Relaxed surfaces of CaNi5Sb3 (Cmcm)

Miller indices refer to the conventional cell with roughly a = 4.0 Å, b = 13.0 Å, c = 12.2 Å. A slab's termination, or an adsorbate's site, needn't be the most stable one. Unless it was free, the lattice is the bulk crystal's, which may come from another functional.

A (135) slab (12 Ca, 60 Ni and 36 Sb atoms), relaxed in r2SCAN with the first 49 atoms held:
108
Lattice="8.7449 0 0 -4.0421 19.0099 0 0 0 27.0262" pbc="T T F"
Ca 1.039 15.329 11.258
Sb 3.528 1.826 11.372
Ni 7.824 3.666 11.353
Sb 0.162 9.48 11.432
Ni 1.769 7.587 11.494
Sb 4.414 15.004 11.532
Ni 2.69 10.124 11.639
Sb 0.965 5.244 11.747
Sb 5.217 10.768 11.847
Ni 3.61 12.66 11.784
Ni -2.445 16.581 11.925
Sb 1.851 18.422 11.906
Ca 4.34 4.919 12.021
Ni 4.436 8.354 12.049
Ni 7.802 1.028 12.377
Ni -0.676 18.518 12.576
Ni 3.633 16.998 12.775
Ni -1.746 9.671 13.104
Ca -1.65 13.107 13.131
Ni 5.135 1.445 13.227
Sb -3.204 18.614 13.246
Sb 6.217 7.258 13.305
Ni -0.921 5.366 13.368
Sb 1.724 12.782 13.406
Ni 0 7.902 13.513
Sb 7.021 3.022 13.621
Sb 2.528 8.546 13.721
Ni 0.921 10.439 13.658
Ni 3.61 14.36 13.799
Sb -0.838 16.2 13.78
Ca 1.65 2.697 13.895
Ni 1.746 6.133 13.922
Ni 1.07 17.816 14.251
Ni -3.366 16.296 14.45
Ni 0.943 14.776 14.649
Ni 4.309 7.45 14.978
Ca 4.405 10.886 15.005
Sb 2.851 16.392 15.12
Ni -1.597 18.233 15.101
Ni 5.135 3.144 15.242
Sb 3.528 5.036 15.179
Sb -0.965 10.561 15.279
Ni 6.055 5.681 15.387
Sb 4.331 0.801 15.494
Ni 6.976 8.217 15.532
Sb -0.162 6.325 15.595
Ni 0.921 12.138 15.673
Sb 5.217 13.979 15.654
Ca 7.706 0.475 15.769
Sb 2.413 4.111 7.882
Sb 2.144 15.311 7.867
Sb 5.464 0.641 8.11
Ca 2.295 0.955 8.05
Ni 7.314 2.161 8.415
Ni 0.863 17.273 8.51
Ni -0.212 15.077 8.791
Ni 1.4 13.275 9.015
Ni 4.319 2.768 9.115
Ni 0.134 4.078 9.108
Ni 4.203 5.28 9.236
Sb 6.388 4.244 9.313
Sb 3.029 11.552 9.449
Ni 3.656 14.088 9.436
Sb -1.61 17.011 9.407
Ca 3.829 17.591 9.527
Ni 1.872 5.896 9.581
Sb -0.907 12.833 9.635
Sb 3.64 7.637 9.741
Ni 4.766 9.797 9.683
Ni 5.392 12.388 9.939
Ni -2.394 14.73 10.101
Sb 0.117 1.716 10.189
Ni 0.123 18.78 10.157
Ca 7.081 7.199 10.253
Ni -1.655 10.569 10.282
Ni 2.108 3.476 10.357
Ni 6.058 1.733 10.655
Ni -2.342 18.968 10.845
Ni 0.963 11.904 11.125
Ni 7.776 3.897 15.901
Ni -1.704 15.85 16.179
Ni 2.688 14.083 16.374
Ni 1.628 5.193 16.724
Ni -2.112 12.326 16.669
Ca 1.642 8.629 16.764
Sb -0.122 14.09 16.838
Ni 2.416 1.083 16.93
Ni 4.569 16.011 16.867
Ni 3.319 3.418 17.086
Ni 3.94 6.012 17.343
Sb 5.096 8.167 17.284
Sb 0.881 2.914 17.383
Ni -1.877 9.91 17.446
Ca 0.803 17.243 17.469
Ni 5.031 1.735 17.596
Sb 5.693 4.253 17.575
Sb -2.529 17.854 17.552
Sb 2.358 11.565 17.719
Ni 4.544 10.529 17.789
Ni 7.326 2.489 17.938
Ni -0.135 11.724 17.914
Ni 4.423 13.046 17.909
Ni 3.797 17.575 18.426
Ni 1.432 13.647 18.609
Sb 3.27 15.175 18.909
Ca -2.305 14.89 18.959
Sb 6.566 0.486 19.06
Sb -2.414 11.712 19.143

A (112) slab (8 Ca, 40 Ni and 24 Sb atoms), relaxed in r2SCAN with the first 26 atoms held:
72
Lattice="6.7167 0 0 2.3345 14.4045 0 0 0 27.8983" pbc="T T F"
Ni 1.107 3.562 11.761
Ca 3.316 6.196 11.753
Sb 5.46 13.239 12.009
Sb 3.426 2.971 12.237
Sb 6.506 1.494 12.442
Sb 6.806 5.63 12.669
Ni 2.108 0.903 12.917
Ca 2.233 12.674 12.926
Sb 7.673 9.674 13.045
Ni 5.581 11.01 13.112
Ni 5.518 3.629 13.402
Ni 3.276 9.514 13.787
Ni 4.382 1.238 13.949
Ni 5.549 8.441 13.949
Ni 7.823 7.368 14.111
Ni 5.581 13.253 14.497
Ni 5.518 5.872 14.786
Sb 3.426 7.208 14.853
Ni 6.656 1.574 14.981
Ca 2.149 4.208 14.973
Sb 4.293 11.252 15.229
Sb 2.259 0.983 15.456
Sb 7.673 13.911 15.662
Sb 5.639 3.642 15.889
Ca 7.783 10.686 16.145
Ni 3.276 13.319 16.137
Ni 0.921 5.331 7.966
Sb 5.405 4.279 8.258
Sb 5.675 10.76 8.491
Sb 4.905 0.603 8.782
Sb 2.177 7.358 8.784
Ca 5.578 7.412 8.823
Sb 1.577 3.337 9.214
Ni 3.314 5.187 9.201
Ni 3.573 9.505 9.197
Ni 7.787 9.491 9.173
Sb 2.118 11.764 9.385
Ca 1.631 0.182 9.605
Ni 3.914 2.774 9.694
Ni 6.522 12.836 9.773
Ni 6.262 2.259 10.06
Ni 7.615 5.656 10.316
Ni 4.337 11.545 10.561
Ni 5.404 4.425 10.861
Ni 6.723 10.656 10.909
Ni 7.326 8.009 11.156
Ni 2.435 10.025 11.217
Ni 4.381 0.793 11.265
Sb 4.762 9.131 11.536
Sb 6.488 7.695 16.24
Ni 4.328 9.041 16.39
Ni 4.264 1.517 17.042
Ni 2.114 7.661 17.008
Ni 5.574 13.414 16.998
Ni 4.382 6.528 17.181
Ni 6.557 5.421 17.445
Sb 2.251 5.215 17.813
Ni 4.376 11.288 17.752
Ni 4.463 4.013 17.964
Ni 7.811 13.871 18.122
Ca 0.659 2.254 18.323
Sb 3.117 9.321 18.654
Ni 1.979 11.488 18.717
Sb 3.437 13.474 18.712
Ni 3.312 0.044 19.081
Ca 6.505 8.724 19.174
Sb 6.37 12 19.156
Ni 3.066 6.986 19.394
Sb 4.107 2.222 19.625
Sb 5.253 5.784 19.717
Ni 0.976 5.814 19.792
Ni 3.118 4.529 19.996

A (112) slab (12 Ca, 60 Ni and 36 Sb atoms), relaxed in r2SCAN with the first 26 atoms held:
108
Lattice="6.7167 0 0 2.3345 14.4045 0 0 0 34.3374" pbc="T T F"
Ni 6.656 1.574 14.981
Ca 2.149 4.208 14.973
Sb 4.293 11.252 15.229
Sb 2.259 0.983 15.456
Sb 7.673 13.911 15.662
Sb 5.639 3.642 15.889
Ca 7.783 10.686 16.145
Ni 3.276 13.319 16.137
Sb 6.506 7.686 16.265
Ni 4.414 9.022 16.331
Ni 4.351 1.641 16.621
Ni 2.108 7.526 17.007
Ni 4.382 6.453 17.169
Ni 5.549 13.655 17.169
Ni 6.656 5.38 17.331
Ni 4.414 11.265 17.716
Ni 4.351 3.884 18.006
Sb 2.259 5.22 18.073
Ca 0.982 2.22 18.192
Ni 7.823 13.991 18.2
Sb 3.125 9.264 18.449
Sb 3.426 13.399 18.676
Sb 6.506 11.923 18.881
Sb 4.472 1.654 19.108
Ca 6.616 8.698 19.365
Ni 2.108 11.331 19.357
Ni 0.939 5.271 7.923
Sb 5.414 4.216 8.207
Sb 5.734 10.64 8.562
Sb 2.25 7.296 8.667
Sb 4.954 0.505 8.758
Ca 5.623 7.32 8.842
Sb 1.575 3.291 9.198
Ni 3.592 9.414 9.249
Ni 3.342 5.132 9.253
Ni 7.797 9.338 9.326
Sb 2.153 11.626 9.456
Ni 3.927 2.672 9.569
Ca 1.703 0.13 9.69
Ni 6.585 12.756 9.754
Ni 6.257 2.205 10.037
Ni 0.971 5.653 10.26
Ni 4.372 11.469 10.593
Ni 5.357 4.398 10.802
Ni 6.807 10.654 11.038
Ni 4.407 0.712 11.259
Ni 7.231 7.996 11.324
Ni 2.441 9.878 11.327
Sb 4.833 9.106 11.525
Ni 0.992 3.54 11.699
Ca 3.267 6.332 11.831
Sb 5.618 13.06 12.038
Sb 3.466 2.957 12.064
Sb 6.593 1.393 12.4
Sb 6.689 5.736 12.512
Ca 2.295 12.566 12.819
Ni 2.23 0.805 12.891
Ni 5.637 10.886 13.237
Sb 7.732 9.578 13.263
Ni 5.586 3.572 13.354
Ni 3.43 9.482 13.712
Ni 4.428 1.242 13.908
Ni 5.595 8.309 13.924
Ni 7.837 7.203 14.143
Ni 5.579 13.248 14.511
Ni 5.566 5.848 14.744
Sb 3.453 7.189 14.874
Sb 5.357 5.704 19.489
Ni 3.238 7.03 19.579
Ni 5.525 14.06 19.808
Ni 0.978 5.602 20.268
Ni 3.224 4.453 20.367
Ni 5.513 3.394 20.538
Ni 4.371 11.801 20.52
Ni 3.343 9.295 20.88
Ca 6.313 0.07 21.243
Ni 3.176 1.8 21.271
Sb 1.119 3.233 21.266
Ni 6.784 12.002 21.357
Sb 2.014 7.35 21.748
Sb 2.298 11.302 22.031
Sb 5.396 10.025 22.086
Sb 5.439 13.86 22.269
Ca 5.307 6.761 22.563
Sb 4.156 3.656 22.655
Ni 2.077 5.072 22.785
Ni 7.577 9.256 22.875
Ni 6.51 3.736 23.358
Ni 3.295 9.367 23.442
Ni 2.003 2.543 23.612
Ni 4.241 11.872 23.599
Ni 4.091 1.298 23.77
Sb 6.529 1.24 24.078
Ni 2.161 7.266 24.265
Ni 4.338 14.396 24.363
Ni 5.587 9.774 24.526
Ca 7.192 12.63 24.767
Sb 0.864 5.285 25.047
Ni 6.483 7.474 25.049
Sb 7.927 9.448 25.368
Ca 4.304 4.646 25.616
Sb 4.171 7.93 25.638
Ni 3.485 10.368 25.574
Ni 0.55 2.958 25.751
Ni 5.186 1.733 26.072
Sb 2.758 1.77 26.097
Sb 3.817 12.674 26.081
Ni 0.574 0.556 26.329

A (152) slab (12 Ca, 60 Ni and 36 Sb atoms), relaxed in r2SCAN:
108
Lattice="11.798 0 0 -5.1529 12.9916 0 0 0 27.5778" pbc="T T F"
Ca 1.492 2.297 8.058
Sb -0.973 4.453 8.349
Sb -2.45 11.379 8.279
Sb 6.063 5.754 8.404
Sb 4.527 1.574 8.561
Sb 0.788 8.325 8.585
Ni 5.096 12.088 8.648
Ni 6.886 1.145 8.691
Sb 2.631 11.928 8.697
Ni 4.308 4.024 8.836
Ni -1.362 6.986 8.781
Ni 8.46 5.087 8.882
Ni 0.017 12.1 8.989
Ni 6.64 3.356 9.124
Ni -4.44 12.504 9.324
Ni 0.695 6.014 9.423
Ni -1.145 9.591 9.569
Ca 9.803 1.62 9.804
Sb 6.122 10.382 10.044
Ni 3.113 0.087 10.139
Ca 4.088 7.844 10.125
Ni 1.388 10.245 10.095
Ni 0.35 3.723 10.446
Sb 2.617 4.966 10.393
Ni 3.305 2.541 10.591
Ni 7.183 6.366 10.599
Sb -2.648 7.888 10.617
Ni -1.705 5.445 10.723
Ni -3.212 10.785 10.748
Ni 3.925 11.494 10.797
Ni 5.282 4.745 10.911
Sb 1.132 1.346 11.004
Sb 7.936 3.976 11.094
Sb -0.689 11.3 11.308
Ca 6.46 0.885 11.462
Ni 7.04 8.705 11.684
Ni 6.491 12.296 11.741
Ca 0.662 7.198 12.008
Sb 2.599 9.881 12.225
Ni -2.013 9.432 12.463
Ni 1.761 3.562 12.575
Sb 9.516 0.105 12.736
Sb 4.328 3.135 12.717
Sb -0.765 4.222 12.673
Ni 3.542 5.607 12.658
Sb 5.837 6.726 12.703
Ni 5.114 10.292 12.717
Ni 9.058 2.597 12.835
Ni -0.331 1.709 12.964
Ni 6.492 4.374 13.092
Sb -4.141 10.637 13.169
Ni 3.862 8.09 13.39
Ni 0.61 10.89 13.374
Ca 3.187 0.063 13.773
Ca 8.949 6.499 13.805
Ni 6.373 8.664 14.204
Ni 3.121 11.464 14.188
Sb -0.674 8.917 14.409
Ni 5.644 2.188 14.486
Ni 0.669 4.853 14.613
Ni 3.079 3.965 14.743
Sb 2.62 6.457 14.842
Ni 8.594 0.955 14.919
Sb 1.103 2.34 14.905
Sb 7.808 3.428 14.861
Ni 1.87 9.262 14.861
Sb 1.146 12.828 14.875
Ni 10.375 3 15.003
Ni -2.801 10.122 15.115
Sb 4.385 9.673 15.352
Ca 6.321 12.356 15.57
Ni 0.492 7.258 15.837
Ni -0.057 10.849 15.894
Ca 5.676 5.677 16.116
Sb 7.672 8.254 16.269
Sb 4.2 2.586 16.484
Sb -0.794 5.217 16.574
Ni 6.854 1.818 16.667
Ni 3.058 8.06 16.781
Ni -1.603 8.769 16.83
Ni 2.043 1.117 16.855
Ni 4.953 0.197 16.979
Ni 8.831 4.021 16.987
Sb -2.167 11.666 16.961
Ni -0.012 2.839 17.132
Sb 9.519 1.596 17.185
Ni 9.023 6.475 17.439
Sb 0.861 9.171 17.534
Ni 5.595 9.309 17.483
Ca 2.896 11.71 17.453
Ca 2.333 4.942 17.774
Ni -3.67 9.963 18.009
Ni 11.441 0.548 18.155
Ni -0.375 7.05 18.254
Ni 5.496 3.206 18.454
Ni 6.966 7.454 18.589
Ni 3.676 1.475 18.695
Ni 7.828 2.539 18.742
Ni -3.453 12.568 18.797
Ni 5.25 5.417 18.887
Ni 1.888 7.465 18.93
Sb 4.353 7.626 18.88
Sb 7.609 4.988 19.017
Sb 6.195 11.229 18.993
Sb 6.073 0.808 19.174
Sb 1.311 2.109 19.229
Sb -2.365 8.175 19.299
Ca -1.154 4.265 19.52

A (021) slab (8 Ca, 40 Ni and 24 Sb atoms), relaxed in r2SCAN with the first 22 atoms held:
72
Lattice="3.9598 0 0 0 27.6704 0 0 0 26.3917" pbc="T T F"
Ni 1.98 12.663 11.874
Ni 0 26.498 11.874
Sb 0 3.217 12.047
Sb 1.98 10.128 12.034
Sb 1.98 17.052 12.047
Sb 0 23.963 12.034
Ni 1.98 4.815 12.077
Ni 0 18.65 12.077
Ca 0 7.585 12.547
Ca 1.98 21.42 12.547
Ni 0 11.384 13.196
Ni 1.98 25.219 13.196
Ca 1.98 1.347 13.845
Ca 0 15.183 13.845
Ni 0 4.118 14.315
Sb 1.98 5.716 14.345
Ni 1.98 17.953 14.315
Sb 0 19.551 14.345
Sb 1.98 12.64 14.357
Sb 0 26.475 14.357
Ni 1.98 10.105 14.518
Ni 0 23.94 14.518
Ni 0 22.011 7.939
Sb 1.98 23.525 8.272
Sb 1.98 16.468 8.441
Sb 0 2.658 8.497
Sb 0 9.748 8.482
Ca 1.98 12.337 8.583
Ca 0 26.113 8.55
Ni 1.98 1.161 8.821
Ni 0 14.99 8.799
Ni 1.98 21.258 9.335
Ni 0 7.456 9.423
Ni 1.98 8.939 9.868
Sb 0 19.963 9.889
Ni 0 4.721 10.048
Sb 1.98 6.205 9.988
Ni 1.98 18.505 10.014
Ni 0 22.609 10.112
Ni 0 16.859 10.341
Ni 1.98 3.024 10.357
Ni 0 1.178 10.617
Ni 1.98 15.039 10.591
Ni 1.98 24.664 10.591
Ni 0 10.957 10.687
Sb 0 13.517 10.736
Sb 1.98 27.283 10.699
Sb 0 9.32 15.693
Sb 1.98 23.086 15.656
Ni 1.98 25.646 15.705
Ni 1.98 7.755 15.775
Ni 0 11.939 15.8
Ni 0 21.563 15.801
Ni 0 5.909 16.035
Ni 1.98 19.744 16.05
Ni 1.98 4.211 16.344
Ni 1.98 13.994 16.279
Sb 0 2.727 16.403
Ni 0 18.097 16.377
Sb 1.98 16.639 16.503
Ni 0 27.664 16.524
Ni 1.98 1.476 16.969
Ni 0 15.345 17.057
Ni 0 7.771 17.571
Ni 1.98 21.613 17.593
Ca 1.98 10.489 17.841
Ca 0 24.266 17.809
Sb 1.98 6.275 17.895
Sb 1.98 26.855 17.91
Sb 0 20.135 17.951
Sb 0 13.078 18.12
Ni 1.98 14.592 18.453

A (132) slab (8 Ca, 40 Ni and 24 Sb atoms), relaxed in r2SCAN with the first 29 atoms held:
72
Lattice="8.7449 0 0 -3.3658 13.5648 0 0 0 25.3374" pbc="T T F"
Ni 5.135 5.079 10.845
Ca 1.65 6.495 10.934
Sb -0.162 10.501 10.977
Ni 3.366 3.046 11.055
Sb 3.528 9.157 11.133
Ni 6.055 9.829 11.055
Ca 1.715 13.162 11.177
Ni 1.597 1.014 11.265
Sb 0.838 3.412 11.625
Sb 5.09 12.98 11.561
Ni 7.675 1.746 11.866
Ni 5.135 7.46 11.974
Ni -0.943 8.388 12.161
Ni 1.619 10.024 12.576
Ni 4.287 10.952 12.762
Ni 5.112 3.102 12.87
Sb 3.204 1.436 13.111
Sb 4.331 5.432 13.175
Ni 2.445 3.833 13.471
Ca -1.039 5.25 13.56
Sb 5.893 9.256 13.603
Ni 0.676 1.801 13.681
Ni 3.366 8.584 13.681
Sb 0.838 7.911 13.759
Ca -0.974 11.917 13.803
Ni 4.287 13.334 13.891
Sb 2.4 11.735 14.187
Sb 6.894 2.166 14.251
Ni 4.985 0.5 14.492
Sb -0.362 3.967 7.628
Sb 0.954 8.015 7.877
Ni 1.409 5.613 8.23
Sb 2.649 11.893 8.168
Ni -0.871 6.313 8.409
Sb -2.198 10.6 8.465
Ni 6.051 4.512 8.568
Ca 4.948 7.866 8.634
Ni 5.053 0.53 8.739
Ca 8.098 0.87 8.731
Ni 4.08 2.65 8.727
Sb 3.638 5.004 8.733
Ni 0.198 11.87 8.81
Sb 2.542 0.709 8.934
Ni 1.615 3.256 9.2
Ni -0.856 8.648 9.481
Ni 1.782 9.832 9.456
Ni 4.394 11.205 9.828
Ni -0.857 4.23 10.122
Ni -1.78 12.281 10.23
Sb 5.898 2.603 10.357
Sb 7.07 6.578 10.653
Ni 2.458 6.209 14.628
Ni 5.104 7.16 14.846
Ni -1.139 8.829 15.264
Ni 1.372 9.785 15.306
Ni 2.593 1.531 15.493
Sb 1.784 3.834 15.838
Sb 0.412 0.328 15.974
Ni -0.429 2.751 16.088
Ca 5.046 3.934 16.118
Ca 4.842 10.869 16.142
Ni 6.71 0.492 16.187
Ni 0.614 7.474 16.22
Sb 3.046 8.204 16.325
Ni 1.453 12.122 16.344
Ni -0.131 5.153 16.456
Ni -0.862 12.819 16.541
Sb 6.873 6.774 16.599
Ni 2.26 5.892 17.02
Sb -0.354 10.45 17.016
Sb 4.397 0.856 17.1
Ni 4.532 6.501 17.167

A (133) slab (10 Ca, 50 Ni and 30 Sb atoms), relaxed in r2SCAN with the first 33 atoms held:
90
Lattice="8.7449 0 0 -0.6763 15.0411 0 0 0 26.7934" pbc="T T F"
Ca 4.405 13.248 11.071
Ni 1.746 8.376 11.207
Sb 7.78 13.002 11.418
Ni 0.921 14.628 11.406
Ni 3.366 1.624 11.554
Ni 5.135 3.662 11.702
Sb 7.021 5.288 11.69
Ni 4.309 9.914 11.901
Ca 1.65 5.041 12.036
Ni 7.675 0.202 12.125
Sb 0.838 1.884 12.179
Ni 6.976 10.795 12.246
Sb 3.528 7.627 12.697
Ni 6.055 8.303 12.738
Sb -0.162 8.978 12.779
Ni 5.135 5.81 13.23
Sb 2.528 14.721 13.297
Ni 5.112 1.362 13.351
Ca 1.715 11.564 13.44
Ni 7.802 6.691 13.575
Sb 5.09 11.317 13.786
Ni 6.976 12.943 13.774
Ni 0 14.981 13.922
Ni 2.445 1.977 14.07
Sb 4.331 3.603 14.058
Ni 1.619 8.229 14.269
Ca 7.706 3.357 14.405
Sb 6.894 0.2 14.547
Ni 4.309 13.558 14.493
Ni 4.287 9.111 14.615
Sb 0.838 5.942 15.066
Ni 3.366 6.618 15.106
Sb 5.893 7.294 15.147
Sb 5.31 12.501 7.847
Sb 0.55 11.029 7.954
Sb 8.376 3.108 8.357
Ni 2.862 12.404 8.516
Ni 2.115 9.229 8.787
Ni 4.359 14.569 8.801
Ca 7.394 14.893 8.856
Sb 1.846 14.753 9.04
Sb 0.933 7.092 9.147
Ni 4.453 10.518 9.137
Ni 4.117 1.61 9.188
Ni 1.39 4.661 9.225
Ni 7.129 11.631 9.337
Ni 6.043 3.497 9.367
Ni 7.845 5.335 9.426
Sb 3.605 3.903 9.638
Ni 1.604 2.138 9.751
Ca 4.545 6.866 9.828
Ni 0.817 12.599 9.86
Sb 6.314 9.403 10.222
Ni 0.043 10.079 10.416
Sb 2.468 10.826 10.551
Sb 5.923 1.328 10.799
Ni 7.901 3.042 10.875
Ni 7.871 7.511 10.861
Ni 2.539 4.187 15.646
Ca 7.637 9.952 15.748
Sb -0.215 13.066 15.689
Ni 1.728 14.703 15.671
Ni 5.119 5.002 16.032
Sb 2.399 9.744 16.145
Ni 4.557 11.133 16.184
Sb 1.636 1.912 16.341
Ni 6.045 13.252 16.284
Ni 8.486 0.276 16.457
Ca 5.001 1.55 16.74
Ni 7.636 6.541 16.7
Ni 1.397 7.529 16.917
Sb 3.375 13.364 16.857
Ni 1.213 11.762 17.093
Ni 0.615 4.85 17.326
Sb 6.908 4.303 17.697
Sb 3.009 5.751 17.683
Ni 8.518 2.484 17.797
Ca 4.794 8.418 17.885
Ni 2.298 3.32 18.132
Ni 7.794 13.013 18.149
Ni 4.55 3.949 18.18
Ni 1.487 9.616 18.396
Ni 3.287 11.377 18.376
Sb 5.778 11.4 18.42
Ni 7.994 10.485 18.49
Ni 5.081 13.759 18.543
Sb 8.303 8.018 18.614
Sb 7.515 0.356 18.769
Ca 1.277 14.932 18.779
Sb 1.048 11.845 19.613

A (113) slab (8 Ca, 40 Ni and 24 Sb atoms), relaxed in r2SCAN with the first 31 atoms held:
72
Lattice="6.7167 0 0 -3.215 16.7056 0 0 0 26.0478" pbc="T T F"
Sb 2.124 10.376 11.025
Ni 0.032 11.675 11.348
Ni 1.107 2.056 11.363
Ca 3.401 13.343 11.486
Ni 2.274 7.908 11.626
Sb 3.291 16.601 11.633
Sb 3.426 1.383 11.716
Ni 0 8.992 11.674
Ni 4.443 10.076 11.722
Ca 3.316 4.641 11.863
Ni -0.032 6.31 12.001
Ni -1.107 15.929 11.985
Sb 4.593 7.608 12.324
Sb 0.09 3.91 12.653
Ni 5.518 1.805 12.986
Ni 0.032 13.608 13.139
Ni 1.167 16.059 13.062
Sb -1.257 11.504 13.472
Sb 0.956 7.805 13.801
Ni -1.136 9.103 14.124
Ni 3.441 16.19 14.139
Ca 2.233 10.772 14.262
Ni 1.107 5.337 14.402
Sb 2.124 14.03 14.409
Ni -1.167 6.421 14.45
Ni 3.276 7.505 14.498
Sb -0.956 15.518 14.492
Ca 2.149 2.07 14.639
Ni 5.518 3.739 14.777
Ni -2.274 13.357 14.761
Sb 3.426 5.037 15.1
Ni 5.509 2.076 7.883
Sb 3.235 12.862 7.95
Sb 1.128 16.656 7.881
Ni 0.111 4.704 8.028
Sb 1.009 2.421 8.735
Ca -2.188 15.866 8.735
Sb 4.578 4.17 8.774
Ni 1.583 14.396 8.799
Ni 3.523 10.678 9.07
Ni 3.347 1.924 9.226
Ni 2.276 4.505 9.193
Ca 4.235 7.461 9.189
Ni 1.385 8.966 9.231
Ni 1.223 11.891 9.171
Ni -1.4 12.584 9.225
Sb -0.797 10.189 9.394
Sb 1.036 6.574 9.67
Ni -0.063 4.307 10.305
Ni 5.553 1.978 10.354
Ni 1.16 16.257 10.372
Sb -0.049 14.056 10.63
Sb 5.644 1.344 15.478
Ni 0.014 13.37 15.712
Ni 1.159 15.874 15.78
Ni -1.149 11.048 15.93
Sb 4.366 8.874 16.384
Sb -0.371 5.26 16.737
Ni 0.201 2.851 16.927
Ni 4.164 6.478 16.879
Ca 1.149 8.095 16.89
Ni 3.212 10.984 16.881
Ni 2.242 13.562 16.89
Ni 4.333 3.62 16.989
Ni 2.012 4.765 17.05
Ni 4.078 1.134 17.346
Sb -2.131 12.973 17.336
Sb 0.889 11.373 17.365
Ca -2.009 16.241 17.456
Ni 0.081 13.6 18.123
Sb 2.321 2.585 18.157
Sb 1.416 15.613 18.296

A (043) slab (10 Ca, 50 Ni and 30 Sb atoms), relaxed in r2SCAN with the first 49 atoms held:
90
Lattice="3.9598 0 0 1.9799 31.1709 0 0 0 30.2714" pbc="T T F"
Ni 3.96 19.802 11.975
Sb 1.98 18.31 12.209
Sb 1.98 7.385 12.252
Ni 3.96 5.808 12.514
Ni 3.96 13.567 12.471
Ca 1.98 2.999 12.557
Ni 3.96 30.316 12.612
Ni 1.98 23.653 12.71
Ca 3.96 26.463 12.667
Ni 1.98 15.894 12.753
Sb 3.96 11.151 13.016
Sb 3.96 22.076 12.972
Ni 1.98 9.659 13.25
Sb 3.96 0.592 13.525
Ni 3.96 17.73 13.603
Ni 3.96 7.929 13.874
Ni 1.98 29.3 14.145
Sb 3.96 15.266 14.223
Ni 1.98 6.199 14.498
Sb 3.96 4.707 14.732
Sb 1.98 24.953 14.776
Ni 3.96 23.376 15.038
Ni 3.96 31.135 14.995
Ni 1.98 16.713 15.136
Ca 1.98 20.567 15.081
Ni 3.96 10.05 15.234
Ca 1.98 12.86 15.19
Ni 3.96 2.291 15.277
Sb 1.98 8.473 15.496
Sb 3.96 28.719 15.539
Ni 1.98 27.227 15.773
Sb 3.96 18.16 16.048
Ni 1.98 4.126 16.126
Ni 3.96 25.497 16.398
Sb 1.98 1.663 16.747
Ni 3.96 15.697 16.669
Ni 1.98 23.767 17.022
Sb 3.96 11.35 17.299
Sb 3.96 22.275 17.256
Ni 1.98 17.532 17.518
Ca 3.96 6.963 17.605
Ni 1.98 9.773 17.561
Ni 3.96 3.11 17.659
Ca 1.98 30.428 17.714
Ni 3.96 19.859 17.8
Ni 3.96 27.618 17.757
Sb 1.98 26.041 18.02
Sb 1.98 15.116 18.063
Ni 3.96 13.624 18.297
Sb 3.96 27.626 8.237
Ca 1.98 30.016 8.231
Ni 1.98 3.252 9.647
Sb 3.96 20.852 9.564
Sb 1.98 0.69 9.73
Ni 3.96 25.658 9.67
Ni 1.98 27.205 9.786
Sb 3.96 4.616 9.933
Ni 1.98 19.464 10.099
Ni 3.96 2.113 10.271
Ni 3.96 29.184 10.289
Ca 3.96 16.723 10.388
Sb 1.98 24.526 10.377
Ni 3.96 23.122 10.715
Sb 1.98 14.223 10.89
Ni 1.98 5.401 10.971
Ni 1.98 31.026 11.095
Ni 1.98 21.546 11.355
Sb 1.98 28.688 11.765
Ni 1.98 12.09 12.071
Sb 1.98 4.823 18.403
Ni 1.98 21.353 18.365
Ni 1.98 11.907 18.916
Ni 1.98 2.626 19.223
Ni 1.98 27.976 19.406
Ni 1.98 0.363 19.5
Ni 3.96 10.386 19.581
Sb 1.98 19.167 19.595
Ni 3.96 20.699 19.879
Ni 3.96 4.523 19.969
Sb 1.98 9.031 19.996
Ca 3.96 16.607 19.975
Sb 3.96 29.172 19.961
Ni 1.98 6.377 20.165
Ni 1.98 13.995 20.182
Sb 3.96 1.662 20.393
Ni 3.96 7.801 20.636
Sb 3.96 12.645 20.74
Ca 1.98 3.555 21.95
Ni 1.98 7.429 22.179
Sb 3.96 5.927 22.254

A (132) slab (8 Ca, 40 Ni and 24 Sb atoms), relaxed in r2SCAN with the first 32 atoms held:
72
Lattice="8.7449 0 0 -3.3658 13.5648 0 0 0 25.9384" pbc="T T F"
Ni 5.112 3.102 10.845
Sb 3.204 1.436 11.086
Sb 4.331 5.432 11.151
Ni 2.445 3.833 11.446
Ca -1.039 5.25 11.535
Sb 5.893 9.256 11.578
Ni 0.676 1.801 11.656
Sb 0.838 7.911 11.734
Ni 3.366 8.584 11.656
Ca -0.974 11.917 11.778
Ni 4.287 13.334 11.866
Sb 6.894 2.166 12.226
Sb 2.4 11.735 12.162
Ni 4.985 0.5 12.467
Ni 2.445 6.215 12.576
Ni 5.112 7.143 12.762
Ni -1.07 8.779 13.177
Ni 1.597 9.707 13.363
Ni 2.423 1.857 13.471
Sb 0.514 0.191 13.712
Sb 1.642 4.187 13.776
Ni -0.244 2.588 14.072
Ca 5.016 4.005 14.161
Sb 3.204 8.011 14.204
Ni 6.732 0.556 14.282
Ni 0.676 7.338 14.282
Sb 6.894 6.666 14.36
Ca 5.081 10.672 14.404
Ni 1.597 12.088 14.492
Sb -0.289 10.49 14.788
Sb 4.204 0.921 14.852
Ni -1.07 12.82 15.093
Sb 5.746 2.786 8.31
Sb -1.587 6.818 8.502
Sb 4.667 9.386 8.473
Ni 2.455 10.299 8.636
Sb 0.046 10.828 8.744
Ni 7.551 4.409 8.852
Ni 5.281 5.148 8.967
Ca 2.349 7.163 9.087
Ni 3.426 3.293 9.166
Sb 1.099 4.022 9.238
Ni 1.432 1.614 9.384
Ni -2.323 10.856 9.433
Ni -0.961 13.047 9.381
Ca 2.088 13.329 9.378
Sb 5.266 13.148 9.562
Ni 7.73 2.106 9.824
Ni 5.259 7.459 10.031
Ni -0.857 8.726 10.057
Ni 4.13 10.933 10.532
Ni 1.52 10.005 10.664
Ni 2.522 5.916 15.274
Ni -0.087 4.988 15.407
Ni 4.899 7.196 15.881
Ni -1.217 8.463 15.907
Ni 8.423 0.251 16.114
Sb 7.521 2.774 16.377
Ni 6.365 5.065 16.506
Ni 5.976 0.743 16.555
Ca 1.954 2.593 16.56
Ni 5.003 2.875 16.558
Sb 2.943 11.899 16.7
Ni 0.617 12.628 16.772
Ca 1.693 8.759 16.852
Ni -1.239 10.774 16.971
Ni 5.236 11.513 17.087
Sb 3.996 5.093 17.195
Ni 1.587 5.623 17.302
Sb 5.63 9.104 17.436
Sb -0.625 6.536 17.465
Sb -1.704 13.136 17.628
